Relaxed structures from a DFT study of the reaction GeH4(g) → GeH3* + H* (dissociative adsorption; GeH3 goes to the Si atom and H to the Ge atom) at two bonded surface atoms (bare Si and bare Ge) on otherwise H-covered Si(110)

They can include metastable forms and reference structures, such as a clean host or a free molecule. Learned potentials proposed many of the starting structures, and made any amorphous part.

A slab (Ge2H26Si59), relaxed in r2SCAN+rVV10 with the first 24 atoms held:
87
Lattice="11.5311 0 0 0 10.8716 0 0 0 25" pbc="T T F"
H 0 0.499 6
H 3.844 0.499 6
H 7.687 0.499 6
H 1.922 3.578 6
H 5.766 3.578 6
H 9.609 3.578 6
H 0 5.934 6
H 3.844 5.934 6
H 7.687 5.934 6
H 1.922 9.014 6
H 5.766 9.014 6
H 9.609 9.014 6
Si 0 1.359 7.217
Si 3.844 1.359 7.217
Si 7.687 1.359 7.217
Si 1.922 2.718 7.217
Si 5.766 2.718 7.217
Si 9.609 2.718 7.217
Si 0 6.795 7.217
Si 3.844 6.795 7.217
Si 7.687 6.795 7.217
Si 1.922 8.154 7.217
Si 5.766 8.154 7.217
Si 9.609 8.154 7.217
Si 0 -0.001 9.13
Si 3.842 0.003 9.137
Si 1.923 4.073 9.131
Si 5.765 4.084 9.124
Si 9.612 4.079 9.129
Si 0.005 5.437 9.132
Si 3.84 5.436 9.129
Si 7.689 5.436 9.13
Si 1.922 9.515 9.129
Si 5.761 9.514 9.13
Si 9.609 9.513 9.129
Si 7.685 10.868 9.126
Si 0.005 1.357 11.049
Si 7.687 1.357 11.043
Si 5.756 2.705 11.03
Si 9.612 2.713 11.041
Si 3.837 6.802 11.043
Si 7.682 6.797 11.047
Si 9.612 8.148 11.045
Si 3.84 1.343 11.075
Si 1.927 2.716 11.051
Si 0.007 6.798 11.052
Si 1.924 8.172 11.059
Si 5.76 8.156 11.051
Si 5.747 4.1 12.94
Si 7.691 10.842 12.944
Si 0.009 0.009 12.976
Si 1.916 4.051 12.984
Si 9.611 4.077 12.955
Si 0.008 5.429 12.966
Si 3.816 5.44 12.957
Si 7.692 5.429 12.963
Si 1.951 9.544 12.978
Si 5.749 9.514 12.971
Si 9.629 9.509 12.96
Si 3.871 0.06 13.052
Si 5.6 2.442 14.589
Si 7.671 1.367 14.839
Si 0.004 1.389 14.879
Si 1.973 2.671 14.883
Si 9.596 2.712 14.861
Si 0.006 6.802 14.872
Si 3.835 6.809 14.868
Si 7.692 6.805 14.864
Si 5.766 8.141 14.881
Si 9.616 8.144 14.87
Si 1.919 8.159 14.877
Ge 3.779 1.087 15.296
H 5.762 3.764 15.914
H 7.61 0.514 16.066
H 11.508 0.505 16.085
H 1.887 3.588 16.068
H 9.569 3.587 16.074
H 0.007 5.938 16.093
H 3.817 5.925 16.076
H 7.716 5.929 16.081
H 1.915 9.005 16.108
H 5.777 8.998 16.106
H 9.602 9.015 16.086
Ge 5.996 3.812 17.483
H 7.446 3.426 17.703
H 5.697 5.243 17.89
H 5.021 2.805 18.062

A slab (Ge2H26Si59), relaxed in r2SCAN+rVV10 with the first 24 atoms held:
87
Lattice="11.5311 0 0 0 10.8716 0 0 0 25" pbc="T T F"
H 0 0.499 6
H 3.844 0.499 6
H 7.687 0.499 6
H 1.922 3.578 6
H 5.766 3.578 6
H 9.609 3.578 6
H 0 5.934 6
H 3.844 5.934 6
H 7.687 5.934 6
H 1.922 9.014 6
H 5.766 9.014 6
H 9.609 9.014 6
Si 0 1.359 7.217
Si 3.844 1.359 7.217
Si 7.687 1.359 7.217
Si 1.922 2.718 7.217
Si 5.766 2.718 7.217
Si 9.609 2.718 7.217
Si 0 6.795 7.217
Si 3.844 6.795 7.217
Si 7.687 6.795 7.217
Si 1.922 8.154 7.217
Si 5.766 8.154 7.217
Si 9.609 8.154 7.217
Si 0.002 -0.001 9.128
Si 3.843 0.003 9.138
Si 7.685 0.001 9.129
Si 1.924 4.075 9.131
Si 5.763 4.075 9.132
Si 9.609 4.077 9.128
Si 0 5.433 9.128
Si 3.843 5.435 9.131
Si 7.686 5.433 9.128
Si 1.923 9.514 9.129
Si 5.764 9.516 9.128
Si 9.608 9.518 9.126
Si 0.002 1.358 11.046
Si 7.685 1.359 11.049
Si 9.61 2.712 11.042
Si 3.844 6.798 11.049
Si 7.689 6.798 11.04
Si 11.525 6.801 11.04
Si 1.92 8.153 11.044
Si 5.766 8.154 11.043
Si 9.606 8.161 11.043
Si 3.842 1.351 11.073
Si 1.924 2.717 11.052
Si 5.761 2.715 11.053
Si 7.694 5.43 12.949
Si -0.001 0.002 12.967
Si 7.685 0.002 12.97
Si 1.915 4.097 12.956
Si 5.766 4.085 12.965
Si 9.61 4.07 12.957
Si 3.844 5.447 12.974
Si 11.521 5.442 12.954
Si 1.914 9.504 12.969
Si 5.771 9.504 12.967
Si 9.608 9.514 12.968
Si 3.841 10.847 12.995
Ge 3.833 1.37 14.942
Si 7.685 1.373 14.88
Si 11.527 1.375 14.872
Si 1.893 2.747 14.866
Si 5.782 2.735 14.882
Si 9.606 2.712 14.873
Si 3.849 6.813 14.891
Si 7.704 6.78 14.863
Si 11.526 6.793 14.872
Si 1.912 8.137 14.877
Si 5.793 8.127 14.867
Si 9.61 8.141 14.874
H 0 0.503 16.086
H 7.679 0.502 16.097
H 1.882 3.613 16.086
H 5.793 3.606 16.096
H 9.608 3.59 16.083
H 3.847 5.935 16.101
H 7.704 5.906 16.076
H 11.521 5.914 16.081
H 1.877 9.018 16.084
H 5.859 9.001 16.073
H 9.601 9.009 16.091
Ge 3.696 0.4 17.169
H 4.133 9.821 17.298
H 2.251 0.514 17.65
H 4.576 1.262 18.074

A slab (Ge2H26Si59), relaxed in r2SCAN+rVV10 with the first 24 atoms held:
87
Lattice="11.5311 0 0 0 10.8716 0 0 0 25" pbc="T T F"
H 0 0.499 6
H 3.844 0.499 6
H 7.687 0.499 6
H 1.922 3.578 6
H 5.766 3.578 6
H 9.609 3.578 6
H 0 5.934 6
H 3.844 5.934 6
H 7.687 5.934 6
H 1.922 9.014 6
H 5.766 9.014 6
H 9.609 9.014 6
Si 0 1.359 7.217
Si 3.844 1.359 7.217
Si 7.687 1.359 7.217
Si 1.922 2.718 7.217
Si 5.766 2.718 7.217
Si 9.609 2.718 7.217
Si 0 6.795 7.217
Si 3.844 6.795 7.217
Si 7.687 6.795 7.217
Si 1.922 8.154 7.217
Si 5.766 8.154 7.217
Si 9.609 8.154 7.217
Si 0.001 0 9.129
Si 3.846 0.003 9.131
Si 7.685 0.002 9.13
Si 1.923 4.076 9.13
Si 5.765 4.073 9.141
Si 9.607 4.078 9.127
Si 0 5.431 9.126
Si 3.845 5.433 9.128
Si 7.686 5.433 9.128
Si 1.924 9.515 9.128
Si 5.765 9.513 9.13
Si 9.608 9.516 9.128
Si 7.684 1.36 11.049
Si 11.529 1.366 11.042
Si 9.606 2.721 11.045
Si 0 6.792 11.041
Si 3.844 6.79 11.046
Si 7.689 6.794 11.043
Si 1.921 8.148 11.041
Si 5.765 8.148 11.045
Si 9.612 8.151 11.041
Si 3.846 1.361 11.052
Si 1.923 2.719 11.051
Si 5.766 2.725 11.077
Si 1.913 9.517 12.95
Si 11.53 0.008 12.957
Si 1.919 4.081 12.97
Si 5.772 4.093 13.009
Si 9.61 4.078 12.965
Si 3.84 5.441 12.973
Si 7.694 5.445 12.969
Si 11.529 5.44 12.964
Si 5.765 9.5 12.966
Si 9.615 9.511 12.957
Si 3.843 10.855 12.954
Si 7.69 10.856 12.955
Si 7.694 1.35 14.857
Ge 3.85 1.365 14.897
Si 11.527 1.366 14.874
Si 1.899 2.727 14.888
Si 5.805 2.725 14.927
Si 9.608 2.703 14.868
Si 3.816 6.825 14.868
Si 7.692 6.815 14.876
Si 11.526 6.81 14.874
Si 5.758 8.141 14.887
Si 1.903 8.169 14.864
Si 9.611 8.158 14.875
H 3.849 0.471 16.149
H 7.695 0.491 16.082
H 11.526 0.49 16.085
H 1.893 3.602 16.1
H 9.61 3.576 16.081
H 0.003 5.939 16.089
H 7.718 5.936 16.085
H 3.759 5.956 16.079
H 1.904 9.043 16.077
H 5.761 9.022 16.095
H 9.615 9.036 16.084
Ge 5.973 3.647 17.126
H 5.35 5.016 17.351
H 7.443 3.716 17.532
H 5.277 2.643 18.048

A slab (Ge2H26Si59), relaxed in r2SCAN+rVV10 with the first 24 atoms held:
87
Lattice="11.5311 0 0 0 10.8716 0 0 0 25" pbc="T T F"
H 0 0.499 6
H 3.844 0.499 6
H 7.687 0.499 6
H 1.922 3.578 6
H 5.766 3.578 6
H 9.609 3.578 6
H 0 5.934 6
H 3.844 5.934 6
H 7.687 5.934 6
H 1.922 9.014 6
H 5.766 9.014 6
H 9.609 9.014 6
Si 0 1.359 7.217
Si 3.844 1.359 7.217
Si 7.687 1.359 7.217
Si 1.922 2.718 7.217
Si 5.766 2.718 7.217
Si 9.609 2.718 7.217
Si 0 6.795 7.217
Si 3.844 6.795 7.217
Si 7.687 6.795 7.217
Si 1.922 8.154 7.217
Si 5.766 8.154 7.217
Si 9.609 8.154 7.217
Si 0 0 9.129
Si 3.846 0.002 9.13
Si 7.684 0.002 9.13
Si 1.924 4.077 9.13
Si 5.765 4.074 9.14
Si 9.607 4.077 9.128
Si -0.001 5.431 9.127
Si 3.845 5.433 9.129
Si 7.686 5.433 9.127
Si 1.923 9.515 9.128
Si 5.765 9.513 9.131
Si 9.608 9.517 9.127
Si -0.001 1.368 11.041
Si 9.606 2.719 11.047
Si 3.843 6.791 11.047
Si 7.689 6.794 11.042
Si 11.528 6.792 11.041
Si 1.918 8.148 11.04
Si 5.766 8.147 11.047
Si 9.61 8.153 11.041
Si 3.847 1.359 11.052
Si 7.683 1.361 11.05
Si 1.924 2.719 11.05
Si 5.765 2.725 11.075
Si 1.911 9.516 12.949
Si 0 0.013 12.958
Si 1.917 4.08 12.97
Si 5.769 4.092 13.006
Si 9.609 4.077 12.967
Si 3.838 5.44 12.973
Si 7.694 5.444 12.967
Si 11.528 5.44 12.965
Si 5.767 9.494 12.973
Si 9.616 9.52 12.952
Si 3.844 10.847 12.95
Si 7.685 10.861 12.959
Ge 3.845 1.358 14.888
Si 7.687 1.355 14.864
Si 11.523 1.369 14.878
Si 1.898 2.726 14.887
Si 5.793 2.725 14.924
Si 9.601 2.706 14.874
Si 3.818 6.818 14.874
Si 7.71 6.817 14.872
Si 11.528 6.813 14.872
Si 5.765 8.13 14.895
Si 1.908 8.167 14.864
Si 9.618 8.168 14.865
H 3.846 0.468 16.143
H 7.687 0.492 16.086
H 11.525 0.49 16.087
H 1.899 3.601 16.098
H 9.594 3.579 16.089
H 3.749 5.945 16.083
H 7.778 5.94 16.078
H 11.528 5.945 16.089
H 1.906 9.042 16.076
H 5.767 9.014 16.101
H 9.619 9.042 16.078
Ge 5.823 3.704 17.108
H 5.732 5.221 17.169
H 7.113 3.276 17.808
H 4.643 3.124 17.89
